Relaxed structures from a DFT study of 1,2,4-triazole adsorbed on hydroxylated monoclinic ZrO2(-111), with 4.5 bridging OH per nm²

They can include metastable forms and reference structures, such as a clean host or a free molecule. Learned potentials proposed many of the starting structures, and made any amorphous part.

A slab (C2H15N3O78Zr36), relaxed in r2SCAN+rVV10 with the first 45 atoms held:
134
Lattice="11.9703 0 0 -4.9808 11.1149 0 0 0 31" pbc="T T F"
H 0.136 2.003 5.001
H 6.455 5.707 5.001
H 0.808 9.414 5
H 7.439 2.711 5.131
H 1.79 6.416 5.131
H -3.862 10.115 5.135
O -0.314 2.757 5.399
O 6.005 6.461 5.4
O 0.357 10.167 5.4
O 7.946 3.331 5.665
O 2.297 7.037 5.664
O -3.355 10.739 5.665
O 10.665 0.424 6.316
O 5.014 4.129 6.315
O -0.636 7.834 6.316
O 4.149 0.677 6.63
O 8.146 0.699 6.563
Zr 9.684 2.355 6.648
O -1.501 4.382 6.631
O 2.496 4.404 6.561
Zr 4.033 6.059 6.648
O -3.155 8.109 6.562
O 4.819 8.087 6.63
Zr -1.617 9.764 6.647
Zr 3.741 2.632 7.046
Zr -1.91 6.337 7.046
Zr 4.411 10.042 7.046
Zr 6.226 0.108 7.101
Zr 0.575 3.813 7.1
Zr 6.894 7.518 7.101
O 1.75 2.014 7.175
O 8.07 5.719 7.178
O 2.42 9.424 7.178
Zr 0.501 0.4 7.405
Zr 6.821 4.106 7.405
Zr 1.17 7.811 7.405
O 5.89 2.14 7.743
O 0.24 5.845 7.743
O 6.559 9.55 7.743
O -0.659 2.231 8.026
O 5.661 5.936 8.027
O 0.011 9.641 8.027
O 8.57 3.07 8.241
O 2.919 6.775 8.241
O -2.731 10.48 8.24
O 3.799 3.009 8.989
O -1.852 6.722 8.986
O 4.466 10.429 8.991
O 6.694 0.198 9.327
O 1.036 3.899 9.312
O 7.35 7.608 9.32
O 0.242 0.317 9.545
O 6.563 4.017 9.546
O 0.911 7.725 9.547
Zr 5.566 2.026 9.844
Zr -0.088 5.735 9.843
Zr 6.217 9.45 9.865
O 4.248 0.465 10.008
O -1.407 4.172 10.001
O 4.91 7.871 10.009
Zr -0.279 2.337 10.159
Zr 6.035 6.048 10.164
Zr 0.391 9.754 10.17
Zr 8.622 3.562 10.255
Zr 2.967 7.258 10.261
Zr -2.68 10.965 10.259
O 9.746 1.735 10.427
O 4.09 5.426 10.415
O -1.556 9.136 10.42
Zr 8.45 0.147 10.61
Zr 2.775 3.861 10.584
Zr -2.879 7.572 10.578
O 1.782 1.873 10.881
O 8.091 5.587 10.877
O 2.446 9.282 10.89
O 7.31 1.996 11.124
O 1.647 5.691 11.109
O -3.995 9.407 11.107
O 4.55 2.883 11.444
O -1.116 6.58 11.443
O 5.203 10.28 11.464
O -0.199 2.881 12.171
O 6.09 6.542 12.194
O 0.439 10.249 12.196
O 8.979 3.696 12.399
O 3.333 7.343 12.389
O -2.296 11.077 12.392
O 8.086 0.043 12.723
O 2.45 3.751 12.691
O -3.206 7.464 12.686
Zr 1.533 1.775 13.018
Zr 7.839 5.501 13.02
Zr 2.194 9.181 13.022
O 0.261 0.186 13.2
Zr 7.76 2.09 13.293
O 6.595 3.888 13.295
Zr 2.116 5.786 13.323
O 0.93 7.584 13.258
Zr -3.549 9.501 13.316
Zr 4.601 3.257 13.384
Zr -1.058 6.977 13.378
Zr 5.267 10.688 13.471
O 9.831 1.577 13.696
Zr -1.325 3.579 13.728
O 4.19 5.218 13.799
Zr 4.963 7.239 13.783
O -1.469 8.932 13.804
Zr -0.683 10.948 13.785
O 5.844 1.492 13.868
O 0.186 5.199 13.859
O 6.526 8.897 13.886
O 3.323 1.762 14.121
O -2.334 5.473 14.122
O 3.986 9.131 14.089
O 0.367 2.555 14.755
O 6.709 6.276 14.771
O 1.058 9.969 14.765
O 2.985 6.829 15.033
O -2.692 10.553 15.024
O 8.676 3.074 15.101
H 0.882 3.168 15.291
H 7.226 6.927 15.258
H 1.571 10.607 15.273
H 1.828 0.181 15.431
H 2.529 7.582 15.427
H 8.216 3.808 15.524
N 5.524 11.05 15.85
H 9.5 1.758 15.972
N 10.008 1.015 16.49
H 6.67 9.462 16.604
C 6.153 10.385 16.811
C 10.359 0.951 17.776
N 6.093 10.975 18.02
H 10.081 1.703 18.497

A slab (C2H15N3O78Zr36), relaxed in r2SCAN+rVV10 with the first 45 atoms held:
134
Lattice="11.9703 0 0 -4.9808 11.1149 0 0 0 31" pbc="T T F"
H 0.136 2.003 5.001
H 6.455 5.707 5.001
H 0.808 9.414 5
H 7.439 2.711 5.131
H 1.79 6.416 5.131
H -3.862 10.115 5.135
O -0.314 2.757 5.399
O 6.005 6.461 5.4
O 0.357 10.167 5.4
O 7.946 3.331 5.665
O 2.297 7.037 5.664
O -3.355 10.739 5.665
O 10.665 0.424 6.316
O 5.014 4.129 6.315
O -0.636 7.834 6.316
O 4.149 0.677 6.63
O 8.146 0.699 6.563
Zr 9.684 2.355 6.648
O -1.501 4.382 6.631
O 2.496 4.404 6.561
Zr 4.033 6.059 6.648
O -3.155 8.109 6.562
O 4.819 8.087 6.63
Zr -1.617 9.764 6.647
Zr 3.741 2.632 7.046
Zr -1.91 6.337 7.046
Zr 4.411 10.042 7.046
Zr 6.226 0.108 7.101
Zr 0.575 3.813 7.1
Zr 6.894 7.518 7.101
O 1.75 2.014 7.175
O 8.07 5.719 7.178
O 2.42 9.424 7.178
Zr 0.501 0.4 7.405
Zr 6.821 4.106 7.405
Zr 1.17 7.811 7.405
O 5.89 2.14 7.743
O 0.24 5.845 7.743
O 6.559 9.55 7.743
O -0.659 2.231 8.026
O 5.661 5.936 8.027
O 0.011 9.641 8.027
O 8.57 3.07 8.241
O 2.919 6.775 8.241
O -2.731 10.48 8.24
O 3.793 3.008 8.994
O -1.848 6.73 8.994
O 4.464 10.422 8.982
O 6.681 0.198 9.302
O 1.034 3.897 9.334
O 7.359 7.595 9.314
O 0.247 0.318 9.543
O 6.563 4.021 9.548
O 0.913 7.722 9.541
Zr 5.556 2.029 9.846
Zr 6.237 9.435 9.841
Zr -0.106 5.748 9.879
O 4.237 0.466 10.02
O -1.404 4.173 10.025
O 4.921 7.874 10.03
Zr 0.401 9.739 10.122
Zr -0.28 2.34 10.172
Zr 6.046 6.043 10.168
Zr 8.618 3.559 10.261
Zr 2.975 7.254 10.254
Zr -2.689 10.958 10.275
O 9.737 1.737 10.402
O 4.086 5.424 10.41
O -1.542 9.148 10.449
Zr 8.427 0.169 10.572
Zr 2.771 3.856 10.598
Zr -2.853 7.565 10.605
O 1.773 1.858 10.913
O 8.11 5.588 10.892
O 2.462 9.281 10.862
O 7.299 1.995 11.107
O 1.655 5.7 11.125
O -4.002 9.392 11.089
O 5.225 10.348 11.417
O 4.539 2.878 11.458
O -1.096 6.609 11.483
O 0.516 10.317 12.115
O -0.236 2.806 12.206
O 6.082 6.473 12.188
O 8.973 3.655 12.392
O 3.337 7.375 12.393
O -2.371 11.057 12.464
O 8.1 0.044 12.678
O 2.432 3.739 12.709
O -3.174 7.476 12.724
Zr 7.832 5.477 13.028
Zr 2.23 9.193 13.011
Zr 1.499 1.77 13.065
O 0.922 7.624 13.25
Zr 7.79 2.093 13.332
O 6.584 3.883 13.329
Zr 2.094 5.793 13.313
O 0.272 0.152 13.45
Zr 4.584 3.259 13.398
Zr -3.592 9.446 13.372
Zr 5.241 10.664 13.365
Zr -1.066 7.03 13.502
O 6.378 8.845 13.626
Zr -0.553 11.007 13.626
O 5.848 1.49 13.79
O 9.833 1.528 13.771
Zr -1.355 3.561 13.791
O 4.171 5.21 13.792
Zr 4.961 7.246 13.769
O 0.188 5.226 13.859
O -1.505 9.109 13.909
O 3.315 1.71 14.145
O -2.332 5.461 14.089
O 3.964 9.183 14.143
O 1.018 9.97 14.72
O 0.369 2.613 14.774
O 6.738 6.346 14.758
O 8.689 3.149 15.036
O 2.994 6.841 15.028
H 0.629 9.194 15.146
H 7.28 7.029 15.177
H 0.881 3.195 15.344
H 8.242 3.9 15.443
H 2.598 7.615 15.444
O -3.59 9.24 15.461
N -0.728 7.282 15.896
H 7.544 9.382 15.911
H -2.351 8.595 16.198
H 0.867 6.047 16.502
N -1.546 8.059 16.645
C 0.079 6.723 16.795
C -1.2 7.924 17.925
N -0.171 7.095 18.062
H -1.707 8.44 18.724

A slab (C2H15N3O78Zr36), relaxed in r2SCAN+rVV10 with the first 45 atoms held:
134
Lattice="11.9703 0 0 -4.9808 11.1149 0 0 0 31" pbc="T T F"
H 0.136 2.003 5.001
H 6.455 5.707 5.001
H 0.808 9.414 5
H 7.439 2.711 5.131
H 1.79 6.416 5.131
H -3.862 10.115 5.135
O -0.314 2.757 5.399
O 6.005 6.461 5.4
O 0.357 10.167 5.4
O 7.946 3.331 5.665
O 2.297 7.037 5.664
O -3.355 10.739 5.665
O 10.665 0.424 6.316
O 5.014 4.129 6.315
O -0.636 7.834 6.316
O 4.149 0.677 6.63
O 8.146 0.699 6.563
Zr 9.684 2.355 6.648
O -1.501 4.382 6.631
O 2.496 4.404 6.561
Zr 4.033 6.059 6.648
O -3.155 8.109 6.562
O 4.819 8.087 6.63
Zr -1.617 9.764 6.647
Zr 3.741 2.632 7.046
Zr -1.91 6.337 7.046
Zr 4.411 10.042 7.046
Zr 6.226 0.108 7.101
Zr 0.575 3.813 7.1
Zr 6.894 7.518 7.101
O 1.75 2.014 7.175
O 8.07 5.719 7.178
O 2.42 9.424 7.178
Zr 0.501 0.4 7.405
Zr 6.821 4.106 7.405
Zr 1.17 7.811 7.405
O 5.89 2.14 7.743
O 0.24 5.845 7.743
O 6.559 9.55 7.743
O -0.659 2.231 8.026
O 5.661 5.936 8.027
O 0.011 9.641 8.027
O 8.57 3.07 8.241
O 2.919 6.775 8.241
O -2.731 10.48 8.24
O 3.795 3.014 8.98
O -1.857 6.713 8.995
O 4.471 10.438 8.994
O 6.69 0.186 9.314
O 1.029 3.903 9.303
O 7.354 7.602 9.335
O 0.243 0.312 9.541
O 6.566 4.024 9.544
O 0.913 7.727 9.548
Zr 5.569 2.024 9.839
Zr -0.095 5.735 9.846
Zr 6.211 9.455 9.882
O 4.251 0.464 10.023
O -1.412 4.17 10.021
O 4.914 7.877 10.017
Zr -0.27 2.328 10.123
Zr 6.04 6.046 10.172
Zr 0.395 9.75 10.169
Zr 8.612 3.549 10.276
Zr 2.968 7.267 10.258
Zr -2.675 10.957 10.252
O 9.76 1.738 10.45
O 4.087 5.442 10.406
O -1.562 9.127 10.413
Zr 8.45 0.155 10.608
Zr 2.776 3.873 10.569
Zr -2.879 7.56 10.598
O 1.792 1.871 10.859
O 8.093 5.566 10.912
O 2.457 9.297 10.892
O 7.299 1.983 11.087
O 1.647 5.701 11.105
O -3.993 9.403 11.121
O 4.551 2.931 11.415
O -1.111 6.576 11.464
O 5.215 10.307 11.482
O -0.16 2.902 12.126
O 6.087 6.521 12.204
O 0.433 10.193 12.19
O 3.328 7.363 12.386
O -2.299 11.079 12.389
O 8.93 3.651 12.463
O 8.128 0.073 12.731
O 2.449 3.753 12.674
O -3.213 7.445 12.712
Zr 1.56 1.77 13.005
Zr 2.186 9.189 13.026
Zr 7.823 5.478 13.062
O 0.245 0.217 13.198
Zr 2.142 5.805 13.316
O 0.933 7.593 13.302
Zr -3.56 9.5 13.31
Zr 7.709 2.046 13.37
Zr 4.571 3.259 13.359
O 6.586 3.867 13.424
Zr -1.062 6.968 13.403
Zr 5.259 10.747 13.511
O 5.708 1.443 13.644
Zr -1.223 3.584 13.64
O 0.212 5.207 13.85
O 4.179 5.236 13.775
Zr 4.966 7.271 13.788
O -1.477 8.917 13.808
Zr -0.691 10.954 13.772
O 9.807 1.707 13.894
O 6.512 8.938 13.867
O -2.326 5.406 14.141
O 3.99 9.164 14.079
O 3.288 1.787 14.151
O 0.41 2.576 14.722
O 6.69 6.319 14.772
O 1.085 10.043 14.759
O 3.026 6.859 15.031
O -2.697 10.558 15.011
H 1.624 10.715 15.198
H 0.937 3.179 15.256
H 7.201 6.905 15.339
H 1.836 0.196 15.415
H 2.578 7.612 15.434
O 7.742 1.925 15.457
H 6.911 2.074 15.916
N 5.554 10.971 15.887
H 9.019 1.274 16.19
H 7.134 9.711 16.474
N 9.821 0.736 16.621
C 6.405 10.449 16.765
C 10.264 0.697 17.878
N 6.279 10.943 18.01
H 9.847 1.307 18.663

A slab (C2H15N3O78Zr36), relaxed in r2SCAN+rVV10 with the first 45 atoms held:
134
Lattice="11.9703 0 0 -4.9808 11.1149 0 0 0 31" pbc="T T F"
H 0.136 2.003 5.001
H 6.455 5.707 5.001
H 0.808 9.414 5
H 7.439 2.711 5.131
H 1.79 6.416 5.131
H -3.862 10.115 5.135
O -0.314 2.757 5.399
O 6.005 6.461 5.4
O 0.357 10.167 5.4
O 7.946 3.331 5.665
O 2.297 7.037 5.664
O -3.355 10.739 5.665
O 10.665 0.424 6.316
O 5.014 4.129 6.315
O -0.636 7.834 6.316
O 4.149 0.677 6.63
O 8.146 0.699 6.563
Zr 9.684 2.355 6.648
O -1.501 4.382 6.631
O 2.496 4.404 6.561
Zr 4.033 6.059 6.648
O -3.155 8.109 6.562
O 4.819 8.087 6.63
Zr -1.617 9.764 6.647
Zr 3.741 2.632 7.046
Zr -1.91 6.337 7.046
Zr 4.411 10.042 7.046
Zr 6.226 0.108 7.101
Zr 0.575 3.813 7.1
Zr 6.894 7.518 7.101
O 1.75 2.014 7.175
O 8.07 5.719 7.178
O 2.42 9.424 7.178
Zr 0.501 0.4 7.405
Zr 6.821 4.106 7.405
Zr 1.17 7.811 7.405
O 5.89 2.14 7.743
O 0.24 5.845 7.743
O 6.559 9.55 7.743
O -0.659 2.231 8.026
O 5.661 5.936 8.027
O 0.011 9.641 8.027
O 8.57 3.07 8.241
O 2.919 6.775 8.241
O -2.731 10.48 8.24
O 3.798 3.007 8.989
O -1.852 6.72 8.986
O 4.463 10.426 8.994
O 6.693 0.196 9.327
O 1.037 3.898 9.314
O 7.35 7.612 9.321
O 0.243 0.318 9.545
O 6.56 4.014 9.546
O 0.913 7.726 9.547
Zr 5.569 2.025 9.846
Zr -0.088 5.734 9.842
Zr 6.216 9.453 9.867
O 4.249 0.463 10.012
O -1.405 4.17 10.007
O 4.911 7.872 10.016
Zr -0.283 2.34 10.165
Zr 6.037 6.046 10.161
Zr 0.393 9.753 10.171
Zr 8.618 3.558 10.255
Zr 2.967 7.258 10.262
Zr -2.679 10.961 10.255
O 9.744 1.734 10.419
O 4.089 5.426 10.413
O -1.557 9.136 10.417
Zr 8.449 0.151 10.615
Zr 2.777 3.862 10.583
Zr -2.88 7.572 10.579
O 1.782 1.869 10.881
O 8.092 5.585 10.871
O 2.448 9.283 10.895
O 7.31 1.991 11.126
O 1.648 5.692 11.11
O -3.996 9.414 11.114
O 4.541 2.876 11.444
O -1.113 6.581 11.439
O 5.215 10.298 11.467
O -0.203 2.848 12.188
O 6.087 6.521 12.188
O 0.438 10.243 12.198
O 8.982 3.692 12.384
O 3.334 7.346 12.392
O -2.316 11.075 12.396
O 8.091 0.041 12.732
O 2.443 3.745 12.694
O -3.209 7.458 12.678
Zr 1.532 1.77 13.003
Zr 7.835 5.495 13.015
Zr 2.191 9.181 13.025
O 0.27 0.191 13.328
Zr 7.762 2.091 13.324
O 6.587 3.88 13.267
Zr 2.115 5.782 13.325
O 0.933 7.579 13.266
Zr -3.547 9.493 13.322
Zr 4.599 3.253 13.382
Zr -1.055 6.969 13.373
Zr 5.255 10.676 13.479
O 9.849 1.57 13.711
Zr -1.373 3.574 13.742
O 4.186 5.211 13.795
Zr 4.969 7.236 13.772
O -1.467 8.922 13.779
O 6.512 8.862 13.807
Zr -0.683 10.945 13.791
O 5.838 1.49 13.876
O 0.187 5.184 13.867
O 3.312 1.756 14.122
O -2.338 5.483 14.115
O 3.977 9.128 14.113
O 0.371 2.585 14.813
O 6.705 6.264 14.764
O 1.054 9.968 14.77
O 8.674 3.134 15.031
O 2.977 6.816 15.041
O -2.626 10.527 15.041
H 0.87 3.299 15.228
H 7.215 6.896 15.283
H 1.563 10.609 15.278
H 1.919 0.175 15.436
H 8.22 3.88 15.442
H 2.499 7.563 15.419
H -0.311 1.442 15.867
N 5.501 10.849 15.866
N 11.211 0.705 16.451
H 4.448 9.255 16.742
C 5.074 10.12 16.891
C 11.189 0.521 17.774
N 5.486 10.57 18.092
H -0.269 1.171 18.465

A slab (C2H15N3O78Zr36), relaxed in r2SCAN+rVV10 with the first 45 atoms held:
134
Lattice="11.9703 0 0 -4.9808 11.1149 0 0 0 31" pbc="T T F"
H 0.136 2.003 5.001
H 6.455 5.707 5.001
H 0.808 9.414 5
H 7.439 2.711 5.131
H 1.79 6.416 5.131
H -3.862 10.115 5.135
O -0.314 2.757 5.399
O 6.005 6.461 5.4
O 0.357 10.167 5.4
O 7.946 3.331 5.665
O 2.297 7.037 5.664
O -3.355 10.739 5.665
O 10.665 0.424 6.316
O 5.014 4.129 6.315
O -0.636 7.834 6.316
O 4.149 0.677 6.63
O 8.146 0.699 6.563
Zr 9.684 2.355 6.648
O -1.501 4.382 6.631
O 2.496 4.404 6.561
Zr 4.033 6.059 6.648
O -3.155 8.109 6.562
O 4.819 8.087 6.63
Zr -1.617 9.764 6.647
Zr 3.741 2.632 7.046
Zr -1.91 6.337 7.046
Zr 4.411 10.042 7.046
Zr 6.226 0.108 7.101
Zr 0.575 3.813 7.1
Zr 6.894 7.518 7.101
O 1.75 2.014 7.175
O 8.07 5.719 7.178
O 2.42 9.424 7.178
Zr 0.501 0.4 7.405
Zr 6.821 4.106 7.405
Zr 1.17 7.811 7.405
O 5.89 2.14 7.743
O 0.24 5.845 7.743
O 6.559 9.55 7.743
O -0.659 2.231 8.026
O 5.661 5.936 8.027
O 0.011 9.641 8.027
O 8.57 3.07 8.241
O 2.919 6.775 8.241
O -2.731 10.48 8.24
O 3.795 3.011 8.988
O -1.854 6.718 8.988
O 4.469 10.423 8.988
O 6.686 0.197 9.318
O 1.034 3.898 9.315
O 7.355 7.606 9.32
O 0.242 0.315 9.545
O 6.562 4.021 9.544
O 0.909 7.724 9.547
Zr 5.558 2.031 9.842
Zr -0.089 5.735 9.844
Zr 6.233 9.44 9.847
O 4.247 0.463 10.014
O -1.406 4.168 10.009
O 4.915 7.875 10.014
Zr -0.282 2.338 10.163
Zr 6.034 6.046 10.173
Zr 0.388 9.749 10.173
Zr 8.619 3.562 10.259
Zr 2.967 7.263 10.266
Zr -2.679 10.964 10.264
O 9.742 1.73 10.424
O 4.09 5.43 10.416
O -1.557 9.133 10.421
Zr 8.428 0.155 10.583
Zr 2.773 3.864 10.585
Zr -2.876 7.567 10.588
O 1.778 1.871 10.885
O 8.092 5.581 10.887
O 2.445 9.286 10.884
O 7.302 1.998 11.108
O 1.65 5.694 11.109
O -3.996 9.406 11.114
O 4.542 2.89 11.439
O -1.117 6.576 11.443
O 5.215 10.298 11.44
O -0.207 2.857 12.185
O 6.086 6.534 12.201
O 0.439 10.242 12.2
O 8.98 3.668 12.405
O 3.342 7.357 12.393
O -2.303 11.073 12.401
O 8.094 0.049 12.684
O 2.447 3.751 12.691
O -3.206 7.456 12.692
Zr 1.539 1.775 13.025
Zr 7.838 5.494 13.032
Zr 2.186 9.191 13.033
O 0.931 7.575 13.239
O 0.273 0.185 13.279
Zr 7.751 2.076 13.294
O 6.59 3.884 13.28
Zr 2.118 5.791 13.325
Zr -3.529 9.498 13.331
Zr 4.596 3.264 13.381
Zr -1.054 6.961 13.382
Zr 5.271 10.67 13.382
O 9.85 1.541 13.74
O 5.832 1.496 13.83
Zr -1.333 3.548 13.751
O 4.182 5.223 13.806
Zr 4.969 7.254 13.795
O -1.464 8.917 13.792
O 6.513 8.904 13.836
Zr -0.662 10.95 13.804
O 0.193 5.188 13.866
O 3.323 1.766 14.127
O -2.332 5.45 14.123
O 3.994 9.169 14.089
O 1.066 9.97 14.749
O 0.375 2.552 14.779
O 6.706 6.278 14.766
O 2.986 6.858 15.029
O -2.627 10.549 15.035
O 8.624 3.048 15.095
H 0.885 3.2 15.278
H 7.194 6.885 15.334
H 1.924 0.199 15.434
H 2.529 7.614 15.414
H 1.596 10.446 15.416
H 8.145 3.77 15.52
H 8.934 1.529 16.005
H 11.219 0.415 16.433
N 9.095 0.577 16.38
C 5.279 11.062 16.611
N 3.087 10.884 16.71
C 3.708 9.79 17.135
N 5.057 9.847 17.094
H 3.16 8.925 17.475
